Relaxed structures: amorphous Ti55B26Cu12Mg7

A learned potential made each cell by melting and quenching, and DFT then relaxed it at 0 K.

A cell of the glass, with its volume free (26 B, 12 Cu, 7 Mg and 55 Ti atoms), relaxed in r2SCAN:
100
Lattice="11.0834 0 0 0 11.0834 0 0 0 11.0834" pbc="T T T"
Ti 2.388 3.362 0.103
Ti 4.896 5.454 0.173
Ti 2.33 7.84 0.363
Ti 7.072 8.874 0.432
Cu 6.527 0.286 0.534
Ti 5.202 2.612 0.532
Ti 9.044 10.724 0.538
B 0.185 3.452 0.729
Ti 0.411 5.66 0.755
Cu 3.175 1.009 0.91
Ti 0.622 9.967 0.888
Ti 9.673 7.986 1.113
B 9.2 5.761 1.217
Cu 4.654 7.814 1.188
B 6.358 6.856 1.415
Mg 7.127 4.632 1.724
Mg 8.023 1.96 1.824
Ti 0.765 1.589 2.104
B 1.127 3.89 2.123
Ti 2.779 5.555 2.137
Ti 3.148 10.07 2.424
Ti 9.909 3.949 2.544
B 10.21 6.308 2.538
B 8.228 9.183 2.522
B 7.474 10.697 2.52
B 3.384 7.807 2.669
Ti 3.256 2.8 2.782
Ti 1.104 7.684 2.815
Ti 5.387 0.727 2.868
B 0.588 5.347 3.007
Ti 7.925 6.975 3.023
Ti 9.74 10.891 2.985
Ti 5.81 9.028 3.115
Ti 5.14 6.245 3.336
B 9.969 1.969 3.699
Ti 5.826 3.218 3.848
Ti 10.012 8.316 4.01
Mg 1.074 10.356 4.098
Ti 0.841 3.213 4.443
Ti 7.753 1.251 4.501
Cu 3.684 4.567 4.522
Ti 3.32 0.805 4.719
Cu 7.513 5.138 4.71
Ti 10.131 5.659 4.736
Ti 3.348 8.401 4.807
Ti 7.881 9.567 4.917
B 0.928 8.267 5.136
Mg 1.786 6.07 5.186
B 8.486 7.129 5.396
Ti 10.343 0.785 5.498
Ti 6.124 7.458 5.477
B 7.069 3.297 5.639
Ti 9.328 3.263 5.567
B 4.194 6.345 5.62
Ti 5.225 10.131 6.148
B 1.482 1.363 6.205
Ti 5.621 1.634 6.18
Mg 3.084 3.066 6.239
Ti 5.583 4.787 6.4
Ti 10.521 9.503 6.619
B 0.307 2.494 6.676
Ti 10.495 7.229 6.739
B 1.576 8.099 6.694
Ti 2.241 10.261 6.709
Ti 0.224 4.736 7.22
Cu 3.11 5.206 7.293
Ti 8.46 5.313 7.318
Ti 7.957 0.197 7.445
Ti 3.719 7.614 7.461
Mg 7.793 8.1 7.54
Cu 7.221 2.891 7.642
Cu 3.452 1.095 7.744
B 1.474 6.701 7.761
Ti 0.108 0.479 8.017
Ti 9.78 2.821 8.358
Cu 5.905 6.157 8.496
Ti 1.659 2.725 8.619
Cu 3.898 9.844 8.589
Ti 1.233 8.792 8.902
Ti 4.789 3.615 9.04
Cu 6.254 9.275 9.035
Ti 5.562 0.713 9.072
B 7.443 4.345 9.122
B 9.309 0.307 9.423
Ti 10.61 6.334 9.37
Ti 2.328 5.627 9.588
Ti 9.427 8.969 9.609
B 7.703 10.681 9.732
Ti 2.021 0.196 9.923
B 3.637 1.891 9.874
Cu 4.534 7.656 9.857
Ti 7.671 2.006 9.953
B 10.847 10.652 9.98
B 0.391 4.062 10.076
Ti 7.555 6.387 10.526
Ti 10.766 1.719 10.606
B 6.622 4.119 10.571
B 0.249 7.92 10.739
Ti 9.205 4.157 10.784
Mg 4.382 10.023 11.059

A cell of the glass, with its volume free (26 B, 12 Cu, 7 Mg and 55 Ti atoms), relaxed in r2SCAN:
100
Lattice="11.1187 0 0 0 11.1187 0 0 0 11.1187" pbc="T T T"
Ti 9.579 1.789 0.103
Ti 3.46 5.161 0.051
Ti 6.186 4.675 0.316
Ti 5.53 9.328 0.361
B 0.698 1.216 0.512
B 10.83 5.841 0.695
Cu 7.182 2.297 0.788
Ti 8.837 4.615 0.839
B 5.198 6.934 0.981
Ti 7.471 7.328 1.062
Ti 0.565 8.252 1.544
Cu 9.347 9.155 1.459
Cu 1.642 5.967 1.603
Ti 2.234 10.586 1.63
Mg 4.715 0.999 1.714
B 11.085 2.265 1.75
Mg 7.454 11.014 1.899
Cu 2.071 2.186 1.985
Ti 10.712 0.064 2.188
Cu 4.407 3.598 2.181
Ti 11.078 4.346 2.499
Cu 2.906 8.391 2.504
Mg 9.619 6.764 2.813
Ti 6.712 5.689 2.862
Ti 3.923 6.151 2.858
Ti 5.664 8.426 2.86
Ti 9.126 1.881 3.124
Ti 6.611 2.829 3.18
Cu 4.158 10.368 3.519
B 7.594 7.652 3.676
Ti 2.336 4.114 3.84
Cu 2.302 0.748 3.993
Ti 9.177 9.465 3.97
Cu 4.403 1.809 4.166
Ti 0.364 2.231 4.247
Mg 1.074 6.761 4.158
Ti 0.964 9.786 4.217
Mg 8.888 4.303 4.414
B 10.333 0.333 4.521
B 7.033 8.918 4.745
Mg 6.611 0.208 4.825
Ti 4.735 4.216 4.945
B 5.364 9.283 4.87
Ti 5.785 6.852 5.03
Ti 3.411 8.261 5.016
B 3.256 6.034 5.092
Cu 7.414 2.563 5.667
Mg 8.596 6.874 5.701
B 10.166 10.449 5.827
Ti 2.602 2.541 5.987
Ti 0.383 4.486 5.979
Ti 3.789 10.821 6.122
B 2.758 4.8 6.169
Cu 8.283 9.787 6.259
Ti 11.011 8.482 6.372
B 2.009 9.355 6.397
Ti 0.919 0.291 6.518
Ti 9.539 1.537 6.603
Cu 8.997 4.293 6.934
Ti 6.587 4.748 6.858
Ti 5.355 2.124 6.989
Ti 5.773 8.946 6.986
B 3.996 3.946 7.112
B 0.645 2.595 7.225
Ti 4.258 6.341 7.175
Ti 1.849 6.988 7.151
B 3.424 8.799 7.255
B 6.47 6.856 7.512
Ti 10.388 6.226 8.015
Ti 7.135 0.197 8.082
Ti 8.196 8.188 8.191
Ti 10.006 10.316 8.18
Ti 3.181 1.729 8.38
Ti 2.045 4.388 8.415
Ti 1.743 9.667 8.605
B 11.058 8.278 8.684
B 3.388 8.007 8.77
Ti 7.481 2.993 8.944
Ti 10.194 3.507 8.88
B 9.016 1.209 9.001
Ti 4.975 4.367 9.082
Ti 4.459 10.207 9.085
Ti 0.412 1.341 9.182
B 3.285 6.36 9.249
Ti 7.927 5.749 9.421
B 6.562 9.397 9.394
Ti 5.489 7.217 9.672
Ti 1.131 6.699 10.042
B 7.612 1.095 10.116
Ti 5.307 1.819 10.134
B 3.202 3.147 10.176
B 10.302 5.356 10.237
B 7.477 8.177 10.224
B 6.435 10.933 10.187
Ti 9.74 7.545 10.498
Ti 8.52 10.201 10.475
Ti 2.662 0.852 10.649
Ti 0.267 10.019 10.727
Ti 0.92 3.542 11.035
Ti 3.141 8.203 11.061

A cell of the glass, with its volume free (26 B, 12 Cu, 7 Mg and 55 Ti atoms), relaxed in r2SCAN:
100
Lattice="11.1198 0 0 0 11.1198 0 0 0 11.1198" pbc="T T T"
Ti 6.482 3.548 0.034
Ti 10.057 10.82 0.043
B 2.565 2.319 0.106
B 6.834 5.632 0.128
Ti 4.606 1.287 0.153
B 8.129 9.578 0.286
B 0.524 9.24 0.353
Ti 4.741 6.228 0.508
Ti 2.152 5.9 0.614
Ti 6.888 7.783 0.618
Ti 2.685 8.467 0.552
Mg 7.483 0.866 0.689
Ti 10.907 5.081 0.697
Ti 2.009 0.135 0.889
Ti 9.631 7.847 0.881
Cu 3.859 3.724 1.073
Ti 9.451 2.614 1.18
B 0.713 7.722 1.236
Ti 4.681 9.651 1.218
B 0.061 1.224 1.337
B 6.805 9.922 1.328
Ti 8.394 5.337 1.781
Ti 1.274 3.11 1.86
B 5.473 2.557 2.047
B 9.945 0.463 2.212
B 7.173 2.893 2.192
Ti 8.694 9.779 2.544
Ti 5.66 4.837 2.609
B 1.83 7.632 2.564
Ti 0.333 9.572 2.61
Ti 5.857 0.354 2.913
B 8.513 7.357 2.893
Ti 3.48 1.873 3.022
Ti 10.757 6.821 3.089
Ti 4 7.408 3.248
Ti 6.508 8.253 3.186
Ti 2.424 5.371 3.344
B 8.124 3.704 3.376
Ti 0.589 1.191 3.501
Ti 2.977 10.064 3.475
Ti 8.432 1.466 3.668
Ti 10.412 4.038 3.677
B 7.414 10.362 4.313
Ti 6.177 2.862 4.4
Ti 8.1 5.642 4.507
B 10.6 8.793 4.701
B 0.755 5.477 4.838
Ti 1.545 7.819 4.807
Ti 1.793 3.289 4.948
B 8.599 3.368 5.023
Cu 4.422 5.014 5.01
B 6.542 0.578 5.084
Cu 4.364 0.837 5.125
B 2.27 0.9 5.12
Ti 8.366 8.448 5.13
Ti 9.572 10.782 5.144
Ti 5.431 9.551 5.195
Cu 0.948 10.403 5.279
Cu 10.349 6.774 5.52
Ti 10.652 1.988 5.717
Mg 6.02 6.832 5.934
Cu 3.683 7.615 6.005
B 7.443 10.514 6.064
Ti 8.011 1.688 6.502
Ti 10.477 4.422 6.468
Ti 3.147 10.178 6.575
Mg 4.157 2.988 6.686
Ti 2.149 5.592 6.652
Mg 6.873 4.241 7.206
Mg 10.675 9.119 7.17
Ti 5.689 0.139 7.322
B 1.486 3.574 7.252
Mg 8.634 6.6 7.437
Cu 7.076 8.82 7.433
Ti 1.844 1.334 7.566
Cu 4.569 5.514 7.621
Cu 0.104 6.7 7.749
Cu 2.002 8.292 7.781
B 0.192 2.805 8.005
Cu 4.774 8.535 7.983
Ti 10.267 0.888 8.226
Ti 8.261 10.779 8.31
Cu 4.149 1.367 8.705
Mg 9.233 3.452 9.047
Ti 6.782 1.789 9.121
Ti 0.831 4.736 9.152
Ti 6.277 6.737 9.274
Ti 3.229 6.814 9.364
Ti 1.105 10.33 9.441
Ti 3.522 3.756 9.524
Ti 8.812 8.517 9.567
Ti 3.644 10.13 9.636
B 2.547 1.082 10.017
Ti 0.486 7.484 10.032
Ti 6.293 9.967 10
B 8.983 1.44 10.105
Ti 8.918 5.936 10.242
Ti 0.462 2.043 10.292
B 4.823 8.208 10.389
B 1.771 3.815 10.937

A cell of the glass, with its volume free (26 B, 12 Cu, 7 Mg and 55 Ti atoms), relaxed in r2SCAN:
100
Lattice="11.1101 0 0 0 11.1101 0 0 0 11.1101" pbc="T T T"
Ti 4.835 8.632 0.039
Ti 2.596 1.819 0.465
B 0.276 2.04 0.578
Ti 10.514 9.518 0.58
Ti 4.9 3.716 0.724
B 6.042 5.764 0.829
B 3.584 10.621 0.877
B 1.819 10.826 1.037
Ti 7.495 10.258 1.103
Mg 9.587 6.336 1.331
B 2.884 4.152 1.512
Cu 5.102 1 1.591
Ti 4.078 6.354 1.623
Ti 9.434 2.96 1.711
Ti 2.477 8.772 1.686
Ti 1.414 5.947 1.899
Ti 6.871 7.425 2.053
Ti 0.036 0.586 2.228
Cu 0.279 8.146 2.376
B 3.381 2.738 2.459
Ti 1.068 3.203 2.623
Ti 6.862 4.584 2.633
Ti 4.911 9.489 2.657
Ti 7.479 1.794 2.787
Ti 2.862 0.492 2.884
Cu 9.119 8.367 2.862
Ti 10.233 4.709 3.652
Ti 8.928 10.63 3.712
Ti 3.401 4.628 3.763
B 8.34 3.513 4.032
Ti 2.815 7.38 4.033
Cu 6.394 11.045 4.037
B 1.24 1.447 4.1
B 2.726 2.45 4.097
Ti 5.443 6.449 4.134
Cu 7.023 8.72 4.129
Ti 4.972 2.093 4.155
B 1.305 5.302 4.167
B 3.121 9.731 4.186
Ti 0.785 10.228 4.315
Ti 10.168 1.96 4.414
Ti 8.171 6.291 4.388
B 4.424 10.882 4.475
Mg 0.01 7.452 4.625
Cu 9.087 8.62 5.448
Ti 2.811 0.662 5.59
Ti 6.555 4.332 5.606
Ti 4.782 9.005 5.635
Ti 1.208 3.214 5.73
Mg 7.646 1.551 5.793
Cu 11.069 5.439 5.85
Ti 3.854 3.497 6.245
Cu 2.059 8.787 6.176
Cu 6.963 7.495 6.289
Cu 7.175 10.071 6.256
Mg 9.207 3.92 6.412
Ti 2.274 5.796 6.403
Mg 9.844 10.782 6.456
Cu 9.171 6.482 6.723
Ti 4.856 6.375 6.82
B 5.732 2.681 6.905
Ti 5.14 0.56 6.976
B 2.451 2.14 7.427
Ti 1.444 0.147 7.478
Ti 11.053 7.852 7.532
Cu 3.524 9.884 7.831
B 5.491 4.294 7.851
B 2.365 3.78 7.966
B 3.68 4.919 8.14
Ti 8.394 8.698 8.073
Ti 10.036 1.981 8.195
Ti 7.393 5.604 8.189
Ti 0.318 4.783 8.258
Ti 5.682 8.864 8.433
B 1.546 9.094 8.362
Ti 7.315 2.763 8.469
Ti 3.082 7.409 8.613
Ti 7.642 0.11 8.665
Ti 4.209 2.724 9.026
B 9.217 4.113 9.006
Ti 10.79 10.405 9.129
Ti 1.177 2.148 9.362
B 6.017 4.032 9.585
Ti 9.73 6.244 9.567
B 9.849 8.466 9.758
Ti 5.005 5.933 9.883
B 8.967 2.848 10.092
B 6.926 9.687 10.117
Ti 2.399 10.164 10.119
Ti 5.096 0.053 10.168
Ti 0.861 7.613 10.2
B 8.74 9.789 10.194
Ti 2.457 4.846 10.277
Mg 7.544 7.543 10.505
Ti 7.782 4.673 10.845
Ti 9.539 0.893 10.932
Ti 10.802 4.045 10.874
B 3.001 7.16 10.932
B 0.67 0.411 11.059
Mg 6.924 2.001 11.096

A cell of the glass, with its volume free (26 B, 12 Cu, 7 Mg and 55 Ti atoms), relaxed in r2SCAN:
100
Lattice="11.1112 0 0 0 11.1112 0 0 0 11.1112" pbc="T T T"
Cu 9.038 6.545 0.044
Ti 7.535 4.276 0.1
Ti 2.711 7.132 0.103
B 9.191 2.696 0.289
Ti 4.816 4.957 0.414
Ti 7.413 8.572 0.424
B 5.604 2.825 0.45
B 0.694 6.025 0.507
B 5.378 7.25 0.637
Ti 7.434 1.355 0.741
Ti 11.046 8.19 0.789
Cu 2.356 4.616 1.12
Ti 2.959 10.993 1.098
Cu 1.373 2.264 1.22
Ti 10.451 4.398 1.321
Cu 0.45 10.704 1.543
B 8.431 3.048 1.877
B 5.765 8.408 1.938
Mg 3.901 2.247 2.059
Ti 6.914 6.217 2.062
Ti 9.056 10.438 2.124
Ti 5.966 10.725 2.14
B 4.316 9.253 2.244
Ti 10.218 1.778 2.308
Ti 6.262 3.448 2.554
Ti 9.638 6.764 2.568
Ti 4.101 6.956 2.589
Ti 2.224 8.866 2.552
Ti 1.284 6.262 2.778
Cu 3.864 4.598 3.054
Ti 1.432 3.509 3.342
Ti 7.709 8.519 3.319
B 3.752 10.478 3.281
Ti 7.827 1.493 3.51
Ti 1.858 0.628 3.639
B 10.816 4.895 3.614
Ti 8.682 4.235 3.833
Mg 11.021 8.867 3.817
B 8.092 6.409 4.117
B 4.647 3.249 4.448
Ti 5.181 8.89 4.358
Ti 4.838 0.947 4.572
Mg 5.857 5.498 4.572
B 3.1 2.513 4.726
Ti 10.234 0.2 4.818
B 0.893 5.039 4.983
Ti 10.154 6.416 5.153
Mg 7.254 10.647 5.176
B 10.507 4.2 5.299
Ti 1.98 7.191 5.25
Cu 6.562 3.07 5.435
Ti 3.116 4.792 5.59
Ti 2.972 9.864 5.562
B 2.838 1.089 5.724
B 1.294 0.306 5.833
Ti 9.108 8.766 5.81
Ti 1.118 2.6 5.919
Cu 7.412 6.896 6.005
B 5.115 10.367 6.145
Ti 9.099 2.281 6.22
Cu 4.459 7.171 6.216
B 4.114 0.456 6.672
Ti 0.415 9.398 6.685
B 0.013 0.74 6.839
Ti 4.124 2.78 6.835
Ti 8.664 4.702 6.822
Ti 0.619 4.99 7.33
Mg 6.489 8.894 7.327
Ti 6.243 0.981 7.407
Ti 5.797 5.29 7.412
Ti 9.015 11.025 7.444
B 6.988 3.197 7.49
Cu 9.978 7.01 7.565
Ti 2.242 0.757 7.943
B 2.066 3.23 8.03
Mg 2.729 7.924 7.994
Ti 11.041 2.351 8.449
Cu 4.384 10.244 8.389
Cu 11.106 10.882 8.744
B 7.454 4.372 8.782
Ti 3.502 5.037 8.765
Ti 7.853 6.629 8.815
Ti 8.248 2.108 9.153
Ti 5.66 3.132 9.348
Mg 9.578 8.898 9.388
Ti 0.483 6.869 9.496
Ti 5.22 7.402 9.464
Ti 9.788 4.523 9.583
B 6.143 5.322 9.61
Ti 7.197 10.563 9.667
B 3.083 0.018 9.979
Ti 1.234 4.245 10.075
Ti 1.586 9.528 10.141
Ti 3.264 2.554 10.178
Ti 5.07 0.802 10.423
Cu 1.169 1.008 10.404
Ti 9.806 0.39 10.8
B 10.779 2.636 10.798
B 6.635 6.378 10.896
Ti 4.606 9.34 11.047

A cell of the glass, with its volume free (26 B, 12 Cu, 7 Mg and 55 Ti atoms), relaxed in r2SCAN:
100
Lattice="11.064 0 0 0 11.064 0 0 0 11.064" pbc="T T T"
Ti 9.262 2.594 0.029
Ti 4.43 7.037 0.346
Ti 9.058 8.099 0.531
Ti 9.915 10.947 0.541
Ti 6.752 5.893 0.71
B 2.493 8.22 0.747
Ti 7.271 0.899 1.122
Ti 0.394 6.971 1.072
Cu 4.642 0.009 1.278
Ti 5.281 2.84 1.329
Ti 6.159 8.91 1.395
Ti 2.062 10.666 1.424
B 4.686 5.087 1.605
B 3.804 8.908 1.643
Mg 2.391 2.886 1.688
B 9.281 6.022 1.693
B 10.905 9.135 1.742
Ti 2.532 5.804 1.827
Ti 7.991 4 1.923
B 0.204 1.772 2.047
Ti 10.821 4.374 2.351
B 5.923 4.623 2.678
Cu 7.758 7.1 2.686
Mg 8.564 9.857 2.751
Ti 9.259 1.808 2.924
Ti 4.859 6.863 3.09
Ti 1.997 8.325 3.091
Cu 6.34 0.18 3.245
Ti 3.872 1.2 3.398
B 9.108 5.479 3.373
B 0.964 6.304 3.425
Ti 10.193 7.551 3.435
Mg 0.097 10.792 3.614
Ti 3.929 4.158 3.68
B 1.651 4.775 3.818
Ti 4.471 9.69 3.761
Ti 6.846 2.576 4.015
B 8.831 3.855 4.004
Ti 1.038 2.518 4.083
B 2.633 6.261 4.119
Ti 7.096 5.398 4.491
Ti 6.763 8.343 4.519
Ti 10.609 4.812 5.093
Ti 2.396 10.331 5.348
Ti 7.704 10.891 5.322
Cu 5.179 3.263 5.601
B 8.369 3.783 5.682
Cu 4.86 5.603 5.736
Ti 0.921 7.222 5.657
Ti 3.742 7.821 5.734
Ti 5.191 0.671 5.786
Ti 9.777 2.001 5.825
Mg 2.992 2.277 5.891
Ti 9.098 6.991 5.868
Ti 2.404 4.895 6.115
B 5.641 9.337 6.153
B 0.797 3.186 6.311
Ti 10.391 9.8 6.322
B 4.158 9.959 6.766
Ti 1.029 0.836 6.917
Cu 6.825 4.656 6.92
Ti 6.395 7.223 6.904
Ti 7.307 1.977 6.955
Cu 7.99 9.027 7.025
B 8.57 0.04 7.402
B 10.9 2.857 7.647
B 2.15 6.648 7.576
B 4.793 8.673 7.739
Ti 0.267 5.27 7.872
Ti 2.389 8.993 7.871
Ti 4.649 3.588 7.978
Ti 3.606 0.657 8.138
Ti 8.884 3.851 8.054
Ti 6.161 10.497 8.068
Cu 0.088 7.879 8.187
B 5.671 1.605 8.332
B 0.377 10.061 8.334
B 2.616 5.117 8.425
Ti 4.326 6.605 8.427
Ti 1.906 2.976 8.485
Mg 8.759 6.794 8.599
Ti 10.217 1.012 8.702
Ti 9.237 9.533 9.115
Cu 6.487 5.636 9.2
B 10.721 3.342 9.269
Cu 1.718 0.072 9.514
Ti 7.812 0.754 9.569
Ti 6.601 8.27 9.752
Ti 6.712 3.287 9.891
Ti 2.16 6.972 9.899
Cu 5.32 1.039 10.252
Ti 3.94 9.44 10.303
Ti 3.992 4.5 10.418
Cu 3.224 1.932 10.516
Ti 0.726 9.172 10.572
B 6.205 10.33 10.603
Mg 1.101 4.518 10.676
Ti 9.424 5.212 10.651
Mg 0.756 1.797 10.866
B 7.835 9.934 11.027
